Relaxed structures from a DFT study of Ga on As's site at the Ga core of the 30° Shockley partial in GaAs (F-43m)

They can include metastable forms and reference structures, such as a clean host or a free molecule. Learned potentials proposed many of the starting structures, and made any amorphous part.

The defect in the dipole's cell (As287Ga289, charge +1, net moment 1 μB), relaxed in r2SCAN:
576
Lattice="21.4436 -19.6645 0.9696 20.3312 19.6645 -0.8532 0 0 16.0337" pbc="T T T"
As 12.492 9.409 -0.369
Ga 28.724 10.218 -0.28
As 17.195 6.136 -0.188
Ga 19.516 6.943 -0.154
Ga 26.457 6.934 -0.198
As 19.488 9.396 -0.17
As 26.426 9.385 -0.206
Ga 14.824 10.222 -0.243
Ga 21.805 10.207 -0.161
As 14.848 12.691 -0.228
Ga 24.115 13.476 -0.152
As 21.915 2.851 -0.071
Ga 17.261 3.684 -0.12
Ga 24.219 3.669 -0.093
As 24.152 6.12 -0.15
As 21.804 12.661 -0.128
Ga 17.184 13.492 -0.143
As 24.137 15.93 -0.078
As 17.245 15.95 -0.053
Ga 22.029 0.399 0.047
Ga 19.58 16.778 -0.026
As 12.971 -0.457 0.142
Ga 15.216 0.414 0.052
Ga 26.859 -2.864 0.235
Ga 12.987 -2.918 0.288
As 31.561 -3.639 0.357
Ga 10.729 -6.307 0.473
Ga 31.597 -6.112 0.472
As 10.757 -3.898 0.477
As 8.393 -7.012 0.599
Ga 6.1 -2.903 0.72
Ga 33.877 -2.797 0.669
As 6.141 -0.428 0.859
Ga 3.904 0.442 0.966
As 41.216 -0.422 1.105
Ga 38.93 0.424 1.168
As 4.223 2.884 1.205
Ga 34.224 -0.423 1.314
Ga 6.585 3.686 1.267
As 6.639 6.144 1.368
Ga 34.505 3.758 1.523
As 34.531 6.196 1.545
Ga 8.985 6.929 1.554
Ga 11.328 10.258 1.609
As 11.429 2.809 1.681
As 32.232 2.921 1.688
As 13.689 6.133 1.716
Ga 29.912 6.987 1.682
As 29.894 9.426 1.701
As 9.584 -0.623 1.765
Ga 13.744 3.675 1.795
As 27.625 6.13 1.798
Ga 16.016 6.95 1.799
As 15.999 9.41 1.772
As 22.961 9.388 1.84
Ga 18.325 10.217 1.83
Ga 25.271 10.199 1.806
As 25.263 12.651 1.834
As 18.434 2.858 1.908
As 25.387 2.852 1.915
Ga 20.747 3.672 1.92
Ga 27.682 3.675 1.859
As 20.68 6.124 1.859
Ga 22.992 6.935 1.853
As 18.337 12.674 1.863
Ga 20.659 13.487 1.886
As 23.226 -0.421 2.05
As 30.112 -0.417 1.963
Ga 25.528 0.4 2.012
As 20.708 15.944 1.969
Ga 23.026 16.773 1.954
As 16.28 -0.415 2.113
Ga 11.767 0.395 2.075
Ga 18.578 0.41 2.068
As 18.737 -16.779 2.221
Ga 21.052 -15.951 2.181
As 21.043 -3.685 2.189
Ga 16.409 -2.868 2.216
Ga 23.356 -2.872 2.19
As 21.11 -13.498 2.257
Ga 16.505 -12.664 2.317
Ga 23.431 -12.683 2.263
As 16.503 -10.216 2.339
As 23.45 -10.227 2.29
Ga 18.813 -9.402 2.293
Ga 25.775 -9.417 2.331
As 18.789 -6.951 2.274
As 25.764 -6.96 2.304
Ga 21.102 -6.137 2.256
As 14.117 -3.705 2.307
As 28.048 -3.688 2.281
Ga 30.367 -2.836 2.323
Ga 14.156 -6.158 2.354
Ga 28.09 -6.144 2.373
Ga 9.557 -3.012 2.408
As 30.449 -10.257 2.479
Ga 11.876 -9.442 2.473
As 11.862 -7 2.498
As 32.782 -6.923 2.52
Ga 7.234 -6.204 2.616
Ga 32.2 0.64 2.633
Ga 35.11 -6.093 2.707
As 7.251 -3.759 2.669
Ga 7.495 0.413 2.745
As 35.146 -3.584 2.758
Ga 37.518 -2.859 2.912
As 2.833 -0.426 2.974
Ga 0.552 0.425 3.033
As 37.685 -0.395 3.116
Ga 35.41 0.553 3.35
As 7.799 2.826 3.259
As 35.63 2.971 3.526
Ga 10.173 3.587 3.607
As 10.166 6.073 3.591
Ga 33.382 6.991 3.573
As 12.492 9.412 3.639
Ga 31.098 3.818 3.702
As 31.061 6.238 3.683
Ga 12.494 6.934 3.693
Ga 28.738 10.219 3.723
As 14.928 2.855 3.842
As 17.19 6.129 3.818
Ga 26.465 6.945 3.805
As 19.489 9.396 3.835
As 26.433 9.396 3.799
Ga 14.817 10.245 3.751
Ga 21.807 10.21 3.847
As 14.829 12.724 3.764
As 21.92 2.853 3.933
As 28.849 2.853 3.852
Ga 17.254 3.674 3.891
Ga 24.222 3.67 3.911
As 24.161 6.123 3.855
Ga 19.512 6.94 3.854
As 21.816 12.667 3.877
Ga 17.169 13.507 3.859
Ga 24.13 13.485 3.854
As 24.181 15.944 3.926
As 17.218 15.967 3.947
Ga 22.065 0.403 4.042
Ga 28.94 0.378 3.989
Ga 19.553 16.781 3.978
As 19.77 -0.417 4.063
As 26.648 -0.428 4.055
Ga 15.059 0.41 4.086
As 22.189 -16.78 4.177
Ga 24.519 -15.95 4.186
Ga 17.616 -15.924 4.249
As 17.578 -3.689 4.217
As 24.531 -3.691 4.219
Ga 19.879 -2.868 4.184
As 12.735 -0.436 4.197
As 17.65 -13.477 4.31
As 24.587 -13.496 4.27
Ga 19.963 -12.667 4.27
Ga 26.92 -12.685 4.332
As 19.97 -10.215 4.295
As 26.951 -10.224 4.349
Ga 22.287 -9.405 4.291
As 15.328 -6.963 4.343
As 22.267 -6.952 4.271
Ga 17.631 -6.14 4.28
Ga 24.587 -6.145 4.293
Ga 12.941 -2.885 4.3
Ga 26.849 -2.874 4.252
As 13.05 -10.24 4.444
Ga 15.35 -9.41 4.356
As 29.296 -6.934 4.404
As 31.657 -3.577 4.396
Ga 29.285 -9.409 4.456
Ga 10.671 -6.144 4.489
Ga 31.625 -6.065 4.494
As 10.638 -3.664 4.5
As 8.385 -6.998 4.605
Ga 6.17 -2.905 4.72
Ga 34.036 -2.826 4.828
As 6.416 -0.44 4.816
Ga 4.091 0.416 4.935
As 41.125 -0.418 5.108
Ga 32.241 0.662 5.104
Ga 38.833 0.433 5.182
As 4.252 2.872 5.202
As 34.381 -0.416 5.35
Ga 6.6 3.676 5.26
As 6.649 6.137 5.364
Ga 34.509 3.807 5.551
As 34.532 6.233 5.576
Ga 8.989 6.929 5.555
Ga 11.326 10.256 5.617
As 11.388 2.785 5.712
As 32.227 3.017 5.695
As 13.678 6.116 5.728
Ga 29.907 6.993 5.716
As 29.893 9.432 5.716
Ga 13.725 3.651 5.812
Ga 27.675 3.681 5.842
As 27.62 6.134 5.804
Ga 16.007 6.946 5.801
As 15.991 9.41 5.767
As 22.961 9.386 5.846
Ga 18.321 10.215 5.831
Ga 25.27 10.194 5.814
As 25.258 12.644 5.847
As 18.44 2.858 5.912
As 25.38 2.853 5.922
Ga 20.751 3.672 5.925
As 20.683 6.124 5.864
Ga 22.995 6.934 5.857
As 18.335 12.675 5.857
Ga 20.659 13.489 5.884
Ga 23.03 16.78 5.943
As 30.202 -0.367 6.002
Ga 18.596 0.409 6.039
Ga 25.495 0.402 6.047
As 20.712 15.947 5.959
As 16.304 -0.421 6.059
As 23.202 -0.422 6.072
As 18.722 -16.777 6.236
Ga 21.042 -15.949 6.192
As 21.04 -3.684 6.204
Ga 16.411 -2.872 6.209
Ga 23.351 -2.872 6.203
As 21.105 -13.495 6.266
Ga 16.511 -12.65 6.334
Ga 23.426 -12.674 6.273
As 23.452 -10.219 6.298
Ga 18.816 -9.396 6.307
Ga 25.778 -9.408 6.342
As 18.789 -6.946 6.29
As 25.774 -6.95 6.313
Ga 14.161 -6.161 6.348
Ga 21.1 -6.136 6.269
As 14.119 -3.71 6.285
As 28.072 -3.665 6.288
Ga 30.399 -2.804 6.329
Ga 11.629 0.383 6.271
As 16.506 -10.205 6.356
Ga 11.876 -9.444 6.448
As 11.865 -7.004 6.44
Ga 28.101 -6.127 6.382
As 30.451 -10.26 6.485
As 32.787 -6.931 6.535
Ga 7.229 -6.218 6.634
Ga 9.524 -3.012 6.625
As 7.226 -3.778 6.714
Ga 35.125 -6.14 6.754
As 35.172 -3.679 6.851
Ga 37.524 -2.871 6.944
As 2.86 -0.416 6.904
Ga 7.354 0.433 6.943
Ga 0.568 0.425 6.979
As 37.713 -0.411 7.199
As 9.519 -0.618 7.253
As 7.761 2.851 7.287
Ga 35.432 0.462 7.39
As 35.609 2.916 7.518
Ga 10.15 3.602 7.629
As 10.156 6.081 7.602
Ga 33.366 7.016 7.598
As 12.494 9.406 7.646
Ga 31.071 3.754 7.724
As 31.066 6.198 7.702
Ga 12.489 6.933 7.702
Ga 28.725 10.216 7.734
As 14.95 2.853 7.848
As 17.195 6.137 7.821
Ga 26.459 6.934 7.818
As 19.487 9.398 7.84
As 26.427 9.385 7.809
Ga 14.828 10.216 7.767
As 14.854 12.678 7.785
As 21.915 2.852 7.944
As 28.809 2.887 7.861
Ga 17.262 3.685 7.893
Ga 24.22 3.669 7.922
As 24.153 6.121 7.865
Ga 19.516 6.944 7.859
Ga 21.804 10.207 7.853
As 21.803 12.662 7.883
Ga 17.186 13.487 7.868
Ga 24.114 13.475 7.862
As 24.135 15.93 7.934
As 26.687 -0.414 8.047
Ga 28.975 0.444 7.959
As 17.252 15.944 7.952
Ga 19.584 16.777 7.986
As 19.728 -0.413 8.079
Ga 15.217 0.414 8.069
Ga 22.03 0.401 8.06
As 22.196 -16.782 8.175
Ga 24.527 -15.955 8.182
As 17.561 -3.682 8.228
As 24.538 -3.686 8.224
Ga 19.865 -2.864 8.193
As 12.971 -0.458 8.159
Ga 17.587 -15.943 8.262
As 17.644 -13.49 8.322
As 24.59 -13.5 8.269
Ga 19.956 -12.675 8.28
Ga 26.924 -12.697 8.333
As 19.971 -10.221 8.304
Ga 22.287 -9.406 8.3
As 22.271 -6.953 8.279
Ga 17.619 -6.135 8.292
Ga 24.59 -6.141 8.3
Ga 12.988 -2.919 8.305
Ga 26.856 -2.863 8.253
As 26.951 -10.233 8.356
Ga 15.338 -9.403 8.369
As 15.313 -6.954 8.356
As 29.292 -6.94 8.413
As 31.64 -3.592 8.411
As 13.027 -10.205 8.462
Ga 29.283 -9.415 8.463
Ga 10.73 -6.308 8.491
Ga 31.62 -6.075 8.504
As 10.758 -3.899 8.495
As 8.393 -7.014 8.613
Ga 6.1 -2.905 8.733
Ga 33.996 -2.81 8.854
As 6.14 -0.43 8.869
Ga 3.903 0.442 8.973
As 41.231 -0.425 9.111
Ga 38.949 0.42 9.169
As 4.222 2.883 9.22
As 34.165 -0.373 9.317
Ga 6.584 3.684 9.283
As 6.638 6.142 9.384
Ga 34.489 3.757 9.554
As 34.528 6.195 9.572
Ga 8.983 6.926 9.57
Ga 11.327 10.247 9.625
As 11.428 2.807 9.697
As 32.193 2.995 9.719
As 13.69 6.128 9.731
Ga 29.902 7.004 9.711
As 29.89 9.439 9.723
As 9.582 -0.624 9.779
Ga 13.744 3.673 9.811
As 27.62 6.136 9.818
Ga 16.018 6.943 9.812
As 16.002 9.398 9.783
Ga 18.327 10.21 9.843
Ga 25.27 10.2 9.822
As 25.261 12.651 9.849
As 18.434 2.861 9.924
As 25.379 2.855 9.934
Ga 20.747 3.673 9.936
Ga 27.672 3.682 9.884
As 20.68 6.125 9.874
Ga 22.993 6.936 9.87
As 22.96 9.389 9.855
As 18.341 12.667 9.874
Ga 20.661 13.484 9.9
As 30.045 -0.41 9.996
Ga 25.509 0.403 10.037
As 20.711 15.94 9.982
Ga 23.028 16.771 9.969
As 16.281 -0.414 10.13
As 23.213 -0.421 10.068
Ga 11.766 0.394 10.091
Ga 18.579 0.411 10.085
As 18.737 -16.785 10.234
Ga 21.049 -15.953 10.196
As 21.039 -3.685 10.205
Ga 16.41 -2.866 10.234
Ga 23.349 -2.872 10.205
As 21.11 -13.5 10.272
Ga 16.5 -12.663 10.34
Ga 23.43 -12.683 10.279
As 23.45 -10.228 10.306
Ga 18.812 -9.403 10.311
Ga 25.774 -9.416 10.347
As 18.788 -6.951 10.292
As 25.765 -6.96 10.32
Ga 21.099 -6.137 10.273
As 14.117 -3.703 10.325
As 28.047 -3.683 10.297
Ga 30.366 -2.828 10.335
As 16.503 -10.215 10.359
Ga 14.156 -6.156 10.373
Ga 28.089 -6.14 10.389
Ga 9.555 -3.012 10.424
Ga 32.174 0.652 10.408
As 30.448 -10.263 10.495
Ga 11.875 -9.436 10.5
As 11.861 -6.995 10.52
As 32.792 -6.941 10.54
Ga 7.234 -6.207 10.633
Ga 35.134 -6.158 10.748
As 7.25 -3.761 10.684
As 35.195 -3.699 10.825
Ga 7.491 0.411 10.76
Ga 37.551 -2.896 10.936
As 2.846 -0.429 10.985
Ga 0.57 0.422 11.04
As 37.8 -0.441 11.15
Ga 35.523 0.365 11.263
As 7.797 2.824 11.275
As 35.623 2.85 11.499
Ga 10.171 3.582 11.623
As 10.164 6.067 11.607
Ga 33.381 6.984 11.599
Ga 31.081 3.843 11.729
As 31.052 6.257 11.713
Ga 12.493 6.924 11.709
As 12.494 9.398 11.655
Ga 28.735 10.222 11.748
As 17.189 6.128 11.837
Ga 26.462 6.948 11.827
As 26.43 9.398 11.819
Ga 14.827 10.207 11.775
As 14.851 12.667 11.79
As 14.928 2.855 11.86
As 28.84 2.859 11.872
Ga 17.254 3.674 11.909
Ga 24.219 3.671 11.933
As 24.158 6.124 11.874
Ga 19.512 6.939 11.871
As 19.489 9.395 11.853
Ga 21.807 10.209 11.864
As 21.815 12.666 11.895
Ga 17.182 13.478 11.881
Ga 24.13 13.484 11.872
As 24.18 15.944 11.944
Ga 28.908 0.38 12.013
As 21.918 2.854 11.952
As 17.237 15.934 11.971
Ga 19.567 16.769 12.001
As 19.768 -0.416 12.082
As 26.625 -0.425 12.079
Ga 15.059 0.411 12.103
Ga 22.062 0.403 12.065
As 22.189 -16.783 12.192
Ga 24.518 -15.953 12.202
As 17.577 -3.69 12.235
As 24.521 -3.696 12.232
Ga 19.878 -2.868 12.201
As 12.734 -0.436 12.214
Ga 17.583 -15.961 12.258
As 17.642 -13.504 12.324
As 24.586 -13.499 12.286
Ga 19.952 -12.682 12.285
Ga 26.918 -12.688 12.348
As 19.965 -10.227 12.311
Ga 22.281 -9.412 12.306
As 22.262 -6.958 12.286
Ga 17.631 -6.141 12.298
Ga 24.581 -6.149 12.307
Ga 12.94 -2.884 12.317
Ga 26.834 -2.871 12.261
As 26.949 -10.227 12.365
Ga 15.349 -9.411 12.375
As 15.327 -6.964 12.361
As 29.294 -6.94 12.417
As 31.653 -3.593 12.401
As 13.051 -10.245 12.468
Ga 29.283 -9.414 12.471
Ga 10.669 -6.14 12.509
Ga 31.623 -6.077 12.502
As 10.636 -3.661 12.518
As 8.383 -6.995 12.625
Ga 6.17 -2.906 12.738
Ga 34.038 -2.86 12.825
As 6.416 -0.442 12.834
Ga 32.257 0.638 12.901
Ga 4.091 0.415 12.955
As 41.183 -0.431 13.13
Ga 38.911 0.419 13.176
As 4.25 2.871 13.22
As 34.382 -0.45 13.29
Ga 6.599 3.673 13.277
As 6.647 6.134 13.381
Ga 34.515 3.73 13.529
As 34.542 6.177 13.581
Ga 8.987 6.923 13.571
Ga 11.325 10.243 13.629
As 11.387 2.785 13.729
As 32.232 2.961 13.674
As 13.677 6.114 13.746
Ga 29.906 6.993 13.746
As 29.892 9.432 13.742
Ga 13.724 3.65 13.83
As 27.618 6.136 13.825
Ga 16.008 6.938 13.826
As 15.995 9.4 13.798
Ga 25.268 10.196 13.834
As 18.439 2.859 13.931
As 25.379 2.853 13.944
Ga 20.75 3.672 13.945
Ga 27.672 3.682 13.858
As 20.681 6.124 13.883
Ga 22.993 6.934 13.876
As 22.959 9.386 13.865
Ga 18.324 10.209 13.855
As 25.256 12.645 13.866
As 18.34 12.666 13.886
Ga 20.662 13.485 13.907
As 30.241 -0.365 13.974
As 20.715 15.942 13.985
Ga 23.033 16.779 13.965
As 16.303 -0.421 14.077
As 23.2 -0.423 14.097
Ga 18.594 0.409 14.059
Ga 25.492 0.4 14.074
As 18.723 -16.788 14.244
Ga 21.04 -15.953 14.208
As 21.038 -3.687 14.221
Ga 16.41 -2.873 14.227
Ga 23.349 -2.874 14.22
As 21.104 -13.5 14.281
Ga 16.506 -12.669 14.343
Ga 23.424 -12.678 14.289
As 23.448 -10.223 14.314
Ga 18.812 -9.405 14.322
As 18.786 -6.953 14.306
As 25.767 -6.955 14.326
Ga 21.098 -6.14 14.286
As 14.118 -3.709 14.303
As 28.051 -3.672 14.292
Ga 30.368 -2.805 14.307
Ga 11.627 0.384 14.289
As 16.504 -10.219 14.37
Ga 25.774 -9.413 14.357
Ga 14.16 -6.162 14.365
Ga 28.093 -6.134 14.39
As 30.448 -10.267 14.5
Ga 11.875 -9.444 14.466
As 11.864 -7.004 14.458
As 32.784 -6.947 14.544
Ga 9.523 -3.01 14.643
Ga 7.227 -6.216 14.654
As 7.225 -3.776 14.733
Ga 35.128 -6.179 14.752
As 35.175 -3.723 14.837
As 2.868 -0.418 14.933
Ga 37.531 -2.898 14.954
Ga 0.579 0.422 15.011
Ga 7.352 0.433 14.964
As 37.791 -0.44 15.182
As 9.517 -0.616 15.273
Ga 35.519 0.366 15.317
As 7.76 2.852 15.305
As 35.609 2.857 15.527
Ga 10.15 3.603 15.647
As 10.155 6.082 15.619
Ga 33.372 6.994 15.593
Ga 31.097 3.7 15.717
As 31.079 6.158 15.715
Ga 12.489 6.934 15.72
As 14.949 2.853 15.867
As 28.82 2.878 15.871
Ga 29.023 0.437 15.95
As 19.727 -0.415 16.099
As 26.719 -0.414 16.061
As 22.195 -16.784 16.193
Ga 24.525 -15.958 16.201
As 17.561 -3.685 16.245
As 24.54 -3.687 16.241
Ga 19.865 -2.866 16.211
Ga 17.583 -15.965 16.275
As 17.64 -13.506 16.334
As 24.587 -13.504 16.286
Ga 19.954 -12.684 16.296
Ga 26.921 -12.703 16.35
As 19.968 -10.227 16.32
Ga 22.285 -9.41 16.317
As 22.27 -6.955 16.295
Ga 17.619 -6.138 16.307
Ga 24.591 -6.142 16.316
As 26.944 -10.24 16.371
Ga 15.338 -9.411 16.381
As 15.312 -6.959 16.371
As 29.271 -6.959 16.424
As 13.029 -10.223 16.47
Ga 29.275 -9.429 16.478
